Relaxed structures: amorphous Hf66Si22Ta12 oxide

A learned potential made each cell by melting and quenching, and DFT then relaxed it at 0 K.

A cell of the glass, with its volume free (Hf22O68Si7Ta4), relaxed in r2SCAN+rVV10:
101
Lattice="10.8275 0 0 0 10.8275 0 0 0 10.8275" pbc="T T T"
Ta 8.997 3.445 0.039
Si 5.926 9.033 0.035
O 4.236 1.562 0.318
O 5.375 7.547 0.431
O 4.765 4.028 0.521
O 7.198 3.938 0.632
O 9.899 4.915 0.67
Ta 3.026 3.079 1.046
O 2.641 5.137 1.028
Hf 6.133 5.705 0.961
O 9.682 0.097 1.135
O 7.835 6.83 1.126
Hf 9.869 6.86 1.056
O 1.848 1.226 1.192
O 5.313 10.011 1.192
O 1.054 7.072 1.38
Hf 3.34 10.796 1.375
O 1.253 3.401 2.017
O 2.188 9.279 2.046
Hf 0.09 1.726 2.094
O 9.041 2.638 2.18
Si 2.022 6.075 2.212
O 6.77 1.302 2.274
O 9.63 8.476 2.303
Si 9.393 10.035 2.467
O 3.566 2.746 2.823
O 3.135 7.07 2.842
O 6.288 6.016 3.003
O 7.855 9.814 2.994
O 9.496 6.278 3.091
Ta 5.896 10.545 3.137
O 4.079 0.084 3.219
Si 7.773 2.263 3.177
Hf 7.766 7.548 3.174
O 10.42 0.03 3.414
Si 2.383 8.404 3.441
O 1.229 5.431 3.49
O 6.909 3.494 3.696
Hf 2.086 3.577 3.924
O 5.933 8.726 3.954
O 0.644 2.136 4.12
O 0.935 8.192 4.142
O 3.713 4.782 4.356
O 8.426 1.474 4.499
Hf 5.708 4.75 4.634
O 6.127 0.627 4.768
Hf 10.54 6.669 4.848
O 3.258 8.791 4.765
O 8.456 7.419 5.056
Hf 10.522 0.825 5.397
O 5.08 6.462 5.524
Si 7.5 0.406 5.673
O 10.246 4.941 5.889
Hf 5.056 8.531 5.905
O 8.921 10.378 5.879
O 1.885 3.966 5.966
O 1.619 6.637 6.036
O 1.084 10.509 5.97
O 4.685 3.253 6.056
Hf 3.279 5.63 6.267
Hf 1.837 8.736 6.43
O 6.671 9.814 6.391
O 6.868 4.408 6.494
O 10.484 8.115 6.528
Si 0.408 3.966 6.682
O 10.752 2.39 6.847
Hf 8.173 8.495 6.794
O 7.377 1.529 6.87
O 3.794 9.937 6.948
O 3.662 7.553 7.209
Ta 5.946 2.68 7.253
O 6.361 7.518 7.432
O 8.856 6.711 7.945
Hf 7.502 5.312 8.18
O 0.772 4.253 8.255
O 3.595 5.26 8.284
O 2.292 1.164 8.428
O 1.431 8.723 8.492
O 8.864 9.271 8.505
O 5.216 1.426 8.628
Hf 10.386 7.888 8.581
Hf 3.792 10.804 8.677
O 10.349 0.56 8.927
Hf 0.701 2.113 8.912
O 6.222 3.643 8.864
Hf 4.778 7.166 8.917
O 8.812 4.076 9.104
O 5.171 9.203 9.395
Hf 2.078 5.226 9.628
O 6.276 5.981 9.617
O 0.501 6.505 9.763
O 2.11 3.267 10.133
O 3.054 7.066 10.061
Hf 8.938 10.648 10.07
O 7.818 1.599 10.32
O 2.887 9.961 10.38
Hf 5.961 2.475 10.516
Hf 1.665 8.394 10.618
O 10.391 8.661 10.569
O 10.537 2.328 10.822
O 7.463 9.408 10.773

A cell of the glass, with its volume free (Hf21O66Si7Ta4), relaxed in r2SCAN+rVV10:
98
Lattice="10.8254 0 0 0 10.8254 0 0 0 10.8254" pbc="T T T"
O 6.185 0.336 0.238
O 0.386 7.148 0.258
O 5.468 2.679 0.584
O 4.191 5.533 0.661
O 3.182 8.133 0.715
Hf 4.968 9.292 0.663
Si 5.698 6.161 1.072
O 7.179 9.155 1.054
O 1.057 10.215 1.102
O 9.821 1.355 1.332
Si 8.708 8.758 1.371
O 9.892 4.377 1.456
Hf 3.896 3.696 1.567
O 8.952 7.186 1.597
O 1.918 5.967 1.761
O 5.253 7.512 1.917
O 6.42 5.048 1.958
Hf 10.64 6.17 1.982
Hf 6.105 1.381 2.052
O 4.608 10.663 2.138
Ta 9.427 2.824 2.338
O 2.212 2.94 2.329
O 9.51 9.653 2.459
Hf 3.259 7.197 2.668
O 7.589 2.696 2.796
Ta 0.611 9.714 2.805
O 5.012 2.803 2.999
O 0.35 7.803 3.208
O 4.094 5.183 3.32
O 2.574 9.153 3.259
Hf 6.25 4.38 3.802
O 0.732 0.357 3.883
O 6.186 0.436 3.879
O 10.438 2.779 3.863
Hf 1.567 2.192 3.985
Hf 4.174 10.295 4.05
O 10.256 5.547 4.074
O 2.256 6.583 4.322
O 3.263 1.159 4.473
O 6.294 6.278 4.522
O 4.779 8.432 4.581
O 7.918 4.357 5.195
Hf 3.291 5.059 5.196
Hf 0.46 7.279 5.156
Si 6.59 0.239 5.449
Si 9.371 5.101 5.417
O 10.261 9.152 5.448
O 7.514 9.755 5.364
O 2.393 3.292 5.484
O 5.094 3.899 5.477
Si 5.552 7.316 5.464
O 5.018 0.194 6.026
O 9.367 6.682 6.041
O 7.297 1.542 6.139
O 1.681 8.55 6.241
O 4.279 6.548 6.26
O 10.295 4.257 6.426
O 1.913 0.484 6.474
Hf 3.55 1.754 6.524
O 1.696 5.865 6.531
O 6.446 7.811 6.734
Hf 8.439 8.56 6.678
Ta 0.501 10.128 6.846
O 10.068 0.735 6.971
Hf 6.55 3.67 6.987
Hf 2.852 7.436 7.522
Ta 8.422 1.291 7.841
O 4.988 2.702 7.83
O 7.943 10.143 7.785
Hf 0.587 4.893 7.944
O 6.379 5.318 7.886
O 10.274 8.796 7.909
O 8.214 3.12 8.007
O 1.848 3.225 8.079
O 3.357 9.211 8.176
O 3.399 1.009 8.412
O 6.669 0.988 8.813
O 1.315 6.993 8.771
Hf 6.086 7.033 8.781
O 8.041 7.871 8.801
O 9.862 5.658 8.878
O 1.197 10.391 9.003
Si 2.854 10.442 9.042
O 3.964 6.719 9.072
Hf 10.049 7.492 9.442
O 9.062 0.752 9.61
O 5.723 8.972 9.624
Hf 4.972 1.59 9.731
Si 1.928 3.133 9.709
Hf 7.477 9.999 9.776
O 1.507 4.684 10.034
O 0.857 2.067 10.24
O 3.344 2.892 10.436
O 3.704 10.659 10.424
Hf 10.771 0.401 10.581
Hf 2.368 6.524 10.571
O 6.536 6.476 10.599
O 9.381 9.253 10.704

A cell of the glass, with its volume free (Hf21O66Si7Ta4), relaxed in r2SCAN+rVV10:
98
Lattice="10.857 0 0 0 10.857 0 0 0 10.857" pbc="T T T"
O 9.427 2.563 0.161
Si 1.56 6.723 0.22
O 8.296 7.568 0.23
O 2.959 2.688 0.324
O 5.731 8.927 0.386
O 2.454 5.34 0.512
O 0.01 6.502 0.649
O 7.695 10.762 0.694
O 10.124 9.07 0.838
O 5.174 6.453 0.891
O 6.279 2.693 1.131
Ta 6.135 4.612 1.077
Si 9.69 7.552 1.093
O 3.228 0.216 1.185
O 2.354 7.704 1.262
Hf 8.288 1.753 1.635
O 10.057 0.872 1.95
Hf 6.359 10.039 1.996
Hf 4.153 2.156 2.082
O 4.418 4.357 2.054
O 7.229 5.34 2.348
Hf 3.691 6.306 2.281
Hf 2.642 9.54 2.396
O 9.367 7.063 2.611
O 4.263 8.317 2.66
O 4.956 0.387 2.921
O 8.455 3.035 3.086
O 1.819 5.48 3.104
O 6.827 8.496 3.142
O 7.372 0.582 3.195
O 2.677 2.49 3.234
O 1.366 10.765 3.24
Si 10.808 0.613 3.313
O 1.179 8.207 3.515
O 5.39 2.764 3.761
O 5.278 6.294 3.847
Hf 0.137 6.483 3.848
Hf 7.628 6.753 3.845
O 0.145 2.045 4.142
O 9.826 10.505 4.221
Hf 1.601 3.727 4.267
O 10.525 4.546 4.275
Hf 5.06 8.414 4.537
O 3.327 9.732 4.471
Ta 6.029 1.112 4.64
Hf 9.269 2.948 4.82
Hf 5.479 4.486 4.824
O 3.293 4.807 5.093
O 7.478 5.046 5.06
O 9.328 6.931 5.083
Hf 1.806 8.847 5.312
O 5.98 10.113 5.286
O 3.508 7.449 5.395
O 7.349 2.163 5.584
O 1.25 6.598 5.611
O 6.649 7.659 5.663
Si 9.776 10.553 5.827
O 4.667 1.483 5.941
Si 2.793 6.098 5.992
O 9.558 1.242 6.284
O 1.266 3.632 6.309
O 0.437 10.121 6.289
O 8.68 9.593 6.481
O 9.288 3.824 6.693
O 5.309 4.432 6.715
Hf 8.776 5.764 6.663
Hf 6.85 9.146 7.089
O 2.091 8.654 7.299
O 3.123 6.097 7.544
O 6.682 0.342 7.619
Hf 4.515 0.443 7.62
O 4.759 9.269 7.599
Hf 8.04 1.823 7.659
O 10.485 5.76 7.833
Ta 0.4 4.089 7.857
O 7.392 6.143 7.917
O 2.493 0.703 7.998
Hf 1.07 10.054 8.336
O 7.055 3.214 8.539
Hf 5.938 4.838 8.503
O 10.22 2.668 8.587
Hf 3.37 7.877 8.603
O 10.282 9.217 8.932
O 5.164 6.964 9.061
O 7.318 8.731 9.07
O 1.787 3.994 9.204
O 8.952 0.677 9.256
O 4.612 1.099 9.469
O 1.804 7.103 9.581
O 2.61 9.608 9.674
Si 10.12 1.69 9.885
O 4.473 4.363 9.917
O 0.651 0.831 9.959
Hf 2.819 0.805 10.162
Hf 8.833 9.618 10.171
Si 2.945 4.11 10.359
O 6.944 5.392 10.389
Ta 6.409 7.423 10.403

A cell of the glass, with its volume free (Hf22O68Si7Ta4), relaxed in r2SCAN+rVV10:
101
Lattice="10.8217 0 0 0 10.8217 0 0 0 10.8217" pbc="T T T"
Hf 1.971 3.261 0.104
O 9.723 8.968 0.112
O 8.355 0.187 0.29
O 3.261 5.068 0.278
O 9.102 6.374 0.437
O 6.904 8.57 0.405
Si 10.298 7.536 0.588
O 0.201 3.941 0.828
O 5.627 3.91 0.796
Hf 7.259 5.531 1.071
O 4.152 8.312 1.075
O 8.472 2.609 1.322
Si 3.53 9.819 1.345
O 0.292 0.843 1.501
O 5.434 6.269 1.655
O 2.854 2.889 2.045
O 10.77 7.476 2.097
O 2.138 9.781 2.144
Hf 4.046 4.728 2.236
Hf 5.99 8.363 2.239
O 4.723 10.355 2.373
O 7.636 7.09 2.579
O 7.618 4.465 2.765
O 2.599 5.883 2.791
Hf 9.42 3.118 2.972
Hf 0.601 10.621 3.12
O 9.955 5.332 3.242
O 9.78 9.434 3.291
O 0.581 3.361 3.355
Si 2.033 2.679 3.46
O 6.821 9.616 3.632
O 9.758 1.184 3.663
Hf 9.356 7.366 3.655
O 4.683 7.773 3.71
O 5.246 4.362 3.834
Hf 1 5.449 3.89
O 1.873 1.21 4.103
Hf 5.346 0.171 4.218
O 7.063 1.306 4.157
O 2.685 3.85 4.374
Hf 8.505 10.503 4.412
Ta 7.005 4.813 4.544
O 0.357 7.334 4.641
O 8.52 3.425 4.92
O 4.192 1.675 5.03
O 1.217 9.856 5.099
O 6.335 6.48 5.18
O 8.564 8.572 5.35
O 8.651 5.96 5.38
Ta 4.437 7.426 5.478
O 4.168 9.858 5.473
Hf 4.2 3.669 5.715
O 2.596 7.736 5.688
Si 1.097 8.329 5.69
O 0.514 4.986 5.8
O 4.066 5.645 5.933
Hf 2.604 0.378 6.045
O 6.24 3.65 5.978
Hf 7.324 1.907 6.113
O 8.987 0.664 6.163
O 6.315 0.162 6.263
Hf 9.375 4.428 6.692
Hf 7.632 7.38 6.654
O 5.676 8.136 6.877
O 0.452 8.355 7.149
O 0.031 3.096 7.221
O 2.885 3.45 7.169
O 1.184 0.777 7.406
O 8.396 2.787 7.54
Ta 1.432 4.597 7.5
Hf 5.065 10.021 7.535
O 3.987 0.945 7.625
O 7.529 5.449 7.61
Hf 10.015 1.333 7.781
O 2.922 9.644 7.761
O 2.042 6.268 7.871
O 10.187 5.426 8.176
O 8.087 8.058 8.495
Hf 1.669 8.113 8.723
O 9.384 10.491 8.812
O 5.714 3.86 8.904
Si 6.903 4.969 9.017
O 6.372 10.179 9.01
Hf 2.643 0.483 9.177
O 3.565 7.763 9.291
O 1.216 4.241 9.383
O 9.477 2.01 9.81
Ta 7.891 9.406 9.806
O 1.214 9.829 9.788
O 6.213 6.15 9.944
O 1.216 1.613 10.002
O 8.08 4.492 10.077
Hf 10.205 4.981 10.142
O 3.837 2.425 10.151
O 6.62 1.916 10.279
Si 5.37 2.971 10.279
O 0.497 6.928 10.261
Hf 10.533 0.127 10.605
Hf 4.345 6.697 10.633
Si 8.154 1.784 10.804
O 3.587 10.617 10.778

A cell of the glass, with its volume free (Hf21O66Si7Ta4), relaxed in r2SCAN+rVV10:
98
Lattice="10.9586 0 0 0 10.9586 0 0 0 10.9586" pbc="T T T"
O 7.723 1.713 0.117
Hf 1.989 3.251 0.061
Hf 5.705 1.955 0.161
O 3.431 9.183 0.197
Si 1.813 9.257 0.354
O 6.332 4.124 0.576
O 1.196 7.797 0.56
O 6.547 8.831 0.569
Si 8.934 0.856 0.81
O 4.892 6.142 0.796
O 5.548 0.047 0.955
O 10.249 5.298 1.036
O 1.991 1.692 1.231
Hf 1.018 6.094 1.471
O 2.472 4.658 1.594
O 9.797 1.904 1.712
O 1.409 10.111 1.687
O 8.394 10.67 1.797
Hf 4.588 4.465 1.949
O 5.078 2.424 2.027
Si 1.713 0.584 2.323
Hf 6.694 9.948 2.378
Si 10.154 2.053 3.291
O 5.956 5.365 3.258
O 0.89 6.84 3.291
O 6.031 8.3 3.341
O 2.924 0.53 3.419
O 0.529 0.998 3.424
O 10.809 3.478 3.647
O 6.07 0.302 3.781
Hf 4.652 1.746 3.845
O 4.001 3.725 3.817
O 8.986 1.708 4.339
O 3.702 6.645 4.394
Ta 5.644 6.812 4.371
O 8.289 10.02 4.404
O 6.244 2.633 4.864
Hf 1.804 6.774 4.961
O 1.925 4.722 5.133
Hf 1.764 0.59 5.28
O 0.419 10.062 5.258
Hf 7.4 0.816 5.366
O 7.212 6.51 5.431
O 9.697 7.73 5.48
O 3.342 1.947 5.55
Hf 0.098 3.989 5.568
O 9.182 4.724 5.602
Hf 7.2 4.25 5.75
Ta 9.608 9.536 5.653
O 3.61 10.404 5.74
Hf 3.71 4.025 5.773
O 0.581 2.07 6.05
O 5.335 5.193 6.09
O 5.117 8.014 6.266
O 2.402 8.258 6.319
O 0.426 6.145 6.43
Si 3.857 8.998 6.525
O 5.876 0.432 6.652
O 8.549 10.654 6.834
O 7.772 2.52 6.853
Hf 9.234 6.371 6.938
O 4.607 2.855 7.28
Hf 4.188 0.821 7.442
O 1.898 0.438 7.465
O 7.548 5.196 7.535
O 3.076 5.023 7.642
Hf 6.281 6.795 7.572
O 7.966 7.765 7.587
O 0.287 3.927 7.716
O 10.49 9.407 7.753
O 3.829 9.576 8.094
Hf 0.668 2.068 8.247
Hf 1.516 9.373 8.163
Hf 1.305 5.829 8.307
O 9.736 1.302 8.405
Ta 7.845 2.161 8.705
O 10.175 6.092 8.765
O 1.867 7.589 8.812
Hf 4.281 3.882 8.887
Ta 9.119 10.336 8.907
O 2.492 2.681 9.049
O 7.421 0.198 9.06
O 6.104 2.767 9.221
O 5.471 5.534 9.239
O 6.041 8.228 9.225
O 4.642 0.697 9.537
O 8.601 3.651 9.458
O 8.659 8.758 9.915
O 1.298 10.048 9.978
O 0.171 2.81 10.187
Hf 10.131 4.624 10.169
O 1.3 5.127 10.242
Si 7.29 8.041 10.327
Hf 5.006 9.803 10.265
O 9.752 0.106 10.582
O 7.451 6.453 10.643
Si 6.073 5.561 10.815
O 4.041 3.389 10.87
